Relaxed point defects in InGa3N4 (Cm)

Each is one defect in a periodic cell, named by the atoms that it adds and removes. Nearby atoms may have rearranged, and its site needn't be the most stable one. Unless it was free, the lattice is the bulk crystal's, which may come from another functional.

Ni in place of one Ga atom (Ga26In9N36Ni, charge +3), loosely relaxed in r2SCAN:
72
Lattice="0 -9.7984 0 9.4126 0 5.0259 -8.6812 -4.8992 5.0246" pbc="T T T"
In 0.003 -6.523 0.008
In 0.005 -3.256 0.011
N 1.847 -9.785 0.986
N -1.536 -9.789 1.474
N -1.517 -6.523 1.477
N -1.518 -3.257 1.478
Ga -1.353 -11.429 2.538
Ni 4.685 -9.772 2.531
Ga -1.361 -8.147 2.54
Ga -1.35 -4.89 2.541
Ga 4.686 -6.495 2.579
Ga 4.693 -3.284 2.59
Ga -4.613 -11.42 2.93
Ga 1.387 -9.789 2.874
Ga -4.613 -8.163 2.932
Ga 1.422 -6.521 2.92
Ga -4.607 -4.894 2.919
Ga 1.426 -3.266 2.924
N 6.397 -0.014 3.433
N -5.614 -13.058 3.486
N 0.437 -11.417 3.483
N -5.612 -9.791 3.487
N 0.435 -8.166 3.481
N -5.613 -6.522 3.495
N 6.447 -6.524 3.487
N 0.42 -4.893 3.483
N 6.454 -3.273 3.49
N 3.272 -9.786 3.617
N 3.176 -6.523 3.735
N -2.861 -4.892 3.745
N 3.179 -3.251 3.741
N -2.858 -11.428 3.752
N -2.862 -8.148 3.757
In -2.632 -9.788 5.035
In 9.382 -9.789 5.009
In 3.4 -8.137 5.03
In -2.644 -6.51 5.034
In 3.384 -4.888 5.047
In -2.643 -3.265 5.025
In 3.399 -1.631 5.027
Ga -5.897 -13.068 5.461
Ga 0.18 -11.416 5.482
Ga -5.852 -9.79 5.478
Ga 6.185 -9.793 5.517
Ga 0.18 -8.172 5.481
Ga -5.894 -6.501 5.473
Ga 6.214 -6.523 5.496
Ga 0.177 -4.897 5.483
Ga 6.215 -3.266 5.497
N -0.777 -13.056 6.019
N -6.785 -11.428 6.034
N 5.255 -11.428 6.032
N -0.764 -9.795 6.036
N 5.256 -8.155 6.035
N -6.782 -8.144 6.037
N -0.772 -6.536 6.019
N 5.261 -4.894 6.033
N 1.87 -11.413 6.476
N -4.17 -9.783 6.494
N 1.869 -8.167 6.477
N 1.853 -4.891 6.496
N -4.184 -13.131 6.56
N -4.172 -6.435 6.593
Ga 2.027 -13.059 7.552
Ga 2.037 -9.789 7.566
Ga 2.028 -6.524 7.554
Ga -1.226 -13.026 7.918
Ga -1.203 -9.8 7.948
Ga -1.222 -6.573 7.918
N 0.512 -13.048 8.747
N 0.515 -6.528 8.749
N 0.544 -9.786 8.766

Ni in place of one Ga atom (Ga26In9N36Ni, charge -3, atomic moments summing to 1.8 μB), loosely relaxed in r2SCAN:
72
Lattice="0 -9.7984 0 9.4126 0 5.0259 -8.6812 -4.8992 5.0246" pbc="T T T"
In 0 -6.523 0.01
In 0.002 -3.267 0.016
N -1.529 -9.793 1.466
N -1.547 -6.534 1.454
N -1.55 -3.253 1.455
Ga -1.358 -11.429 2.529
Ga 4.686 -9.797 2.532
Ga -1.359 -8.16 2.53
Ga 4.674 -6.528 2.533
Ga -1.351 -4.894 2.513
Ga 4.676 -3.266 2.534
Ga -4.603 -11.44 2.922
Ga 1.422 -9.801 2.913
Ga -4.602 -8.165 2.921
Ga 1.411 -6.521 2.898
Ga -4.606 -4.906 2.917
Ga 1.416 -3.274 2.9
N 0.418 -4.89 3.345
N -5.606 -13.068 3.482
N 0.415 -11.434 3.472
N -5.612 -9.804 3.474
N 6.45 -9.807 3.484
N 0.414 -8.169 3.474
N -5.608 -6.541 3.481
N 6.437 -6.538 3.481
N 6.434 -3.28 3.49
N -2.854 -11.424 3.732
N 3.176 -9.79 3.726
N -2.854 -8.151 3.735
N 3.165 -6.518 3.724
N -2.853 -4.89 3.722
N 3.169 -3.261 3.726
In -8.677 -14.689 5.023
In 3.372 -11.426 5.025
In -2.637 -9.789 5.027
In 3.373 -8.154 5.023
In -2.598 -6.51 5.038
In 3.321 -4.889 5.05
In -2.606 -3.266 5.034
Ni 0.236 -4.908 5.396
Ga -5.838 -13.073 5.474
Ga 0.167 -11.458 5.493
Ga -5.85 -9.804 5.474
Ga 6.206 -9.802 5.477
Ga 0.168 -8.156 5.496
Ga -5.836 -6.534 5.472
Ga 6.192 -6.536 5.471
Ga 6.187 -3.275 5.476
N -0.763 -13.051 6.043
N -6.788 -11.446 6.004
N -0.767 -9.807 6.032
N -6.783 -8.161 6.003
N 5.251 -8.175 6.026
N -6.795 -4.905 6.022
N 5.239 -4.908 6.02
N 5.25 -1.635 6.027
N -0.767 -6.574 6.062
N -4.167 -13.062 6.491
N 1.859 -11.429 6.5
N -4.175 -9.794 6.488
N 1.86 -8.166 6.499
N -4.166 -6.529 6.49
N 1.864 -4.904 6.557
Ga 2.02 -13.076 7.56
Ga 2.027 -9.798 7.555
Ga 2.016 -6.524 7.564
Ga -1.209 -13.074 7.922
Ga -1.229 -9.806 7.944
Ga -1.212 -6.543 7.933
N 0.526 -13.048 8.771
N 0.526 -9.791 8.757
N 0.526 -6.537 8.779

Ni in place of one Ga atom (Ga26In9N36Ni, charge -2, atomic moments summing to 1.1 μB), loosely relaxed in r2SCAN:
72
Lattice="0 -9.7984 0 9.4126 0 5.0259 -8.6812 -4.8992 5.0246" pbc="T T T"
In 0.001 -6.527 0.009
In 0.002 -3.269 0.013
N -1.527 -9.795 1.464
N -1.546 -6.536 1.453
N -1.548 -3.254 1.452
Ga -1.359 -11.429 2.528
Ga 4.684 -9.798 2.532
Ga -1.36 -8.161 2.529
Ga 4.674 -6.528 2.533
Ga -1.354 -4.895 2.512
Ga 4.676 -3.266 2.535
Ga -4.604 -11.437 2.922
Ga 1.422 -9.801 2.913
Ga -4.602 -8.165 2.922
Ga 1.412 -6.52 2.899
Ga -4.608 -4.905 2.919
Ga 1.415 -3.277 2.901
N 0.412 -4.892 3.346
N -5.604 -13.065 3.484
N 0.415 -11.434 3.472
N -5.614 -9.802 3.475
N 6.449 -9.804 3.484
N 0.414 -8.168 3.471
N -5.605 -6.543 3.486
N 6.437 -6.532 3.483
N 6.438 -3.273 3.487
N -2.854 -11.426 3.73
N 3.176 -9.795 3.727
N -2.853 -8.157 3.734
N 3.167 -6.523 3.726
N -2.854 -4.893 3.722
N 3.169 -3.265 3.727
In 3.373 -11.429 5.024
In -2.638 -9.793 5.026
In 3.374 -8.158 5.022
In -2.601 -6.515 5.034
In 3.325 -4.894 5.049
In -2.61 -3.268 5.032
Ni 0.242 -4.901 5.412
Ga -5.839 -13.071 5.477
Ga 0.165 -11.457 5.494
Ga -5.85 -9.802 5.475
Ga 6.207 -9.8 5.477
Ga 0.168 -8.153 5.494
Ga -5.837 -6.534 5.476
Ga 6.191 -6.533 5.473
Ga 6.189 -3.272 5.475
N -0.77 -13.051 6.042
N -6.79 -11.443 6.004
N 5.25 -11.431 6.026
N -0.769 -9.803 6.032
N -6.786 -8.161 6.005
N 5.25 -8.172 6.026
N -0.765 -6.561 6.048
N -6.797 -4.904 6.022
N 5.239 -4.903 6.022
N -4.167 -13.063 6.492
N 1.859 -11.431 6.499
N -4.174 -9.795 6.488
N 1.86 -8.167 6.497
N -4.165 -6.53 6.49
N 1.87 -4.907 6.565
Ga 2.021 -13.074 7.565
Ga 2.026 -9.799 7.554
Ga 2.02 -6.529 7.568
Ga -1.212 -13.07 7.924
Ga -1.229 -9.803 7.944
Ga -1.211 -6.537 7.926
N 0.525 -13.052 8.771
N 0.527 -9.795 8.757
N 0.526 -6.54 8.777
In 0.736 -14.693 10.046

Ni in place of one Ga atom (Ga26In9N36Ni, atomic moments summing to 2.7 μB), loosely relaxed in r2SCAN:
72
Lattice="0 -9.7984 0 9.4126 0 5.0259 -8.6812 -4.8992 5.0246" pbc="T T T"
N -1.526 -9.8 1.464
N -1.522 -6.533 1.461
N -1.522 -3.269 1.462
Ga -1.356 -11.435 2.528
Ni 4.672 -9.796 2.524
Ga -1.357 -8.165 2.528
Ga 4.675 -6.533 2.535
Ga -1.356 -4.901 2.53
Ga 4.675 -3.266 2.535
Ga -4.607 -11.436 2.916
Ga 1.419 -9.803 2.9
Ga -4.608 -8.169 2.916
Ga 1.425 -6.535 2.916
Ga -4.607 -4.904 2.917
Ga 1.426 -3.273 2.917
N -5.618 -13.069 3.477
N 0.417 -11.436 3.476
N -5.617 -9.803 3.477
N 6.445 -9.804 3.477
N 0.417 -8.17 3.475
N -5.618 -6.537 3.478
N 6.445 -6.535 3.478
N 0.414 -4.904 3.477
N 6.445 -3.275 3.478
N -2.854 -11.437 3.73
N 3.188 -9.799 3.697
N -2.855 -8.163 3.73
N 3.175 -6.53 3.73
N -2.856 -4.901 3.727
N 3.175 -3.271 3.73
In -2.647 -9.798 5.018
In 3.392 -8.171 5.007
In -2.657 -6.528 5.028
In 3.382 -4.9 5.026
In -2.655 -3.273 5.027
In 3.394 -1.629 5.006
Ga -5.861 -13.076 5.483
Ga 0.178 -11.436 5.479
Ga -5.855 -9.803 5.48
Ga 6.206 -9.803 5.477
Ga 0.177 -8.171 5.479
Ga -5.862 -6.53 5.484
Ga 6.208 -6.537 5.482
Ga 0.173 -4.905 5.482
Ga 6.209 -3.272 5.482
N -6.805 -11.436 6.024
N -0.772 -9.804 6.023
N -6.806 -8.17 6.024
N 5.256 -8.169 6.025
N -0.776 -6.54 6.019
N -6.824 -4.903 6.011
N 5.258 -4.904 6.026
N -0.776 -3.27 6.02
N 5.257 -1.639 6.025
N -4.179 -13.07 6.496
N 1.865 -11.431 6.477
N -4.173 -9.799 6.485
N 1.863 -8.169 6.478
N -4.18 -6.526 6.5
N 1.855 -4.901 6.488
Ga 2.026 -13.064 7.55
Ga 2.028 -9.8 7.55
Ga 2.025 -6.535 7.55
Ga -1.235 -13.07 7.936
Ga -1.224 -9.804 7.94
Ga -1.235 -6.537 7.935
N 0.523 -13.06 8.744
N 0.53 -9.8 8.75
N 0.522 -6.538 8.745
In 0.734 -11.433 10.043
In 0.733 -8.166 10.044
In 0.718 -4.899 10.032

Ni in place of one Ga atom (Ga26In9N36Ni, charge +2, atomic moments summing to 0.9 μB), loosely relaxed in r2SCAN:
72
Lattice="0 -9.7984 0 9.4126 0 5.0259 -8.6812 -4.8992 5.0246" pbc="T T T"
N -1.535 -9.8 1.474
N -1.519 -6.536 1.466
N -1.522 -3.27 1.469
Ga -1.354 -11.442 2.532
Ni 4.678 -9.792 2.516
Ga -1.358 -8.161 2.535
Ga -1.351 -4.905 2.532
Ga 4.688 -6.519 2.559
Ga 4.681 -3.284 2.563
Ga -4.613 -11.432 2.921
Ga 1.397 -9.809 2.864
Ga -4.616 -8.17 2.921
Ga 1.424 -6.536 2.91
Ga -4.61 -4.904 2.912
Ga 1.423 -3.279 2.912
N -5.613 -13.07 3.478
N 0.43 -11.433 3.475
N -5.615 -9.803 3.477
N 6.412 -9.792 3.463
N 0.434 -8.179 3.475
N -5.618 -6.535 3.48
N 6.446 -6.528 3.48
N 0.419 -4.907 3.478
N 6.443 -3.272 3.479
N 3.248 -9.811 3.618
N -2.86 -11.438 3.745
N -2.863 -8.155 3.745
N 3.179 -6.539 3.725
N -2.86 -4.901 3.735
N 3.175 -3.271 3.73
In -8.677 -11.43 5.023
In -2.639 -9.795 5.025
In 3.402 -8.168 5.008
In -2.656 -6.518 5.034
In 3.384 -4.908 5.033
In -2.645 -3.276 5.023
In 9.411 -3.266 5.024
In 3.402 -1.646 5.013
Ga -5.887 -13.085 5.464
Ga 0.178 -11.43 5.475
Ga -5.858 -9.804 5.472
Ga 6.196 -9.797 5.5
Ga 0.178 -8.176 5.475
Ga -5.892 -6.527 5.465
Ga 6.212 -6.533 5.486
Ga 0.175 -4.905 5.48
Ga 6.212 -3.272 5.488
N -6.791 -11.442 6.023
N -0.767 -9.803 6.025
N -6.8 -8.168 6.023
N 5.254 -8.163 6.028
N -0.78 -6.542 6.019
N -6.839 -4.904 5.994
N 5.26 -4.903 6.026
N -0.777 -3.266 6.018
N 5.257 -1.636 6.025
N -4.185 -13.126 6.536
N 1.871 -11.424 6.465
N -4.174 -9.798 6.484
N 1.87 -8.178 6.465
N -4.204 -6.469 6.545
N 1.854 -4.902 6.486
Ga 2.03 -13.069 7.548
Ga 2.026 -6.536 7.547
Ga 2.033 -9.8 7.556
Ga -1.229 -13.046 7.928
Ga -1.215 -9.802 7.939
Ga -1.234 -6.553 7.927
N 0.519 -13.052 8.737
N 0.515 -6.538 8.738
N 0.535 -9.796 8.751
In 0.697 -4.898 10.024
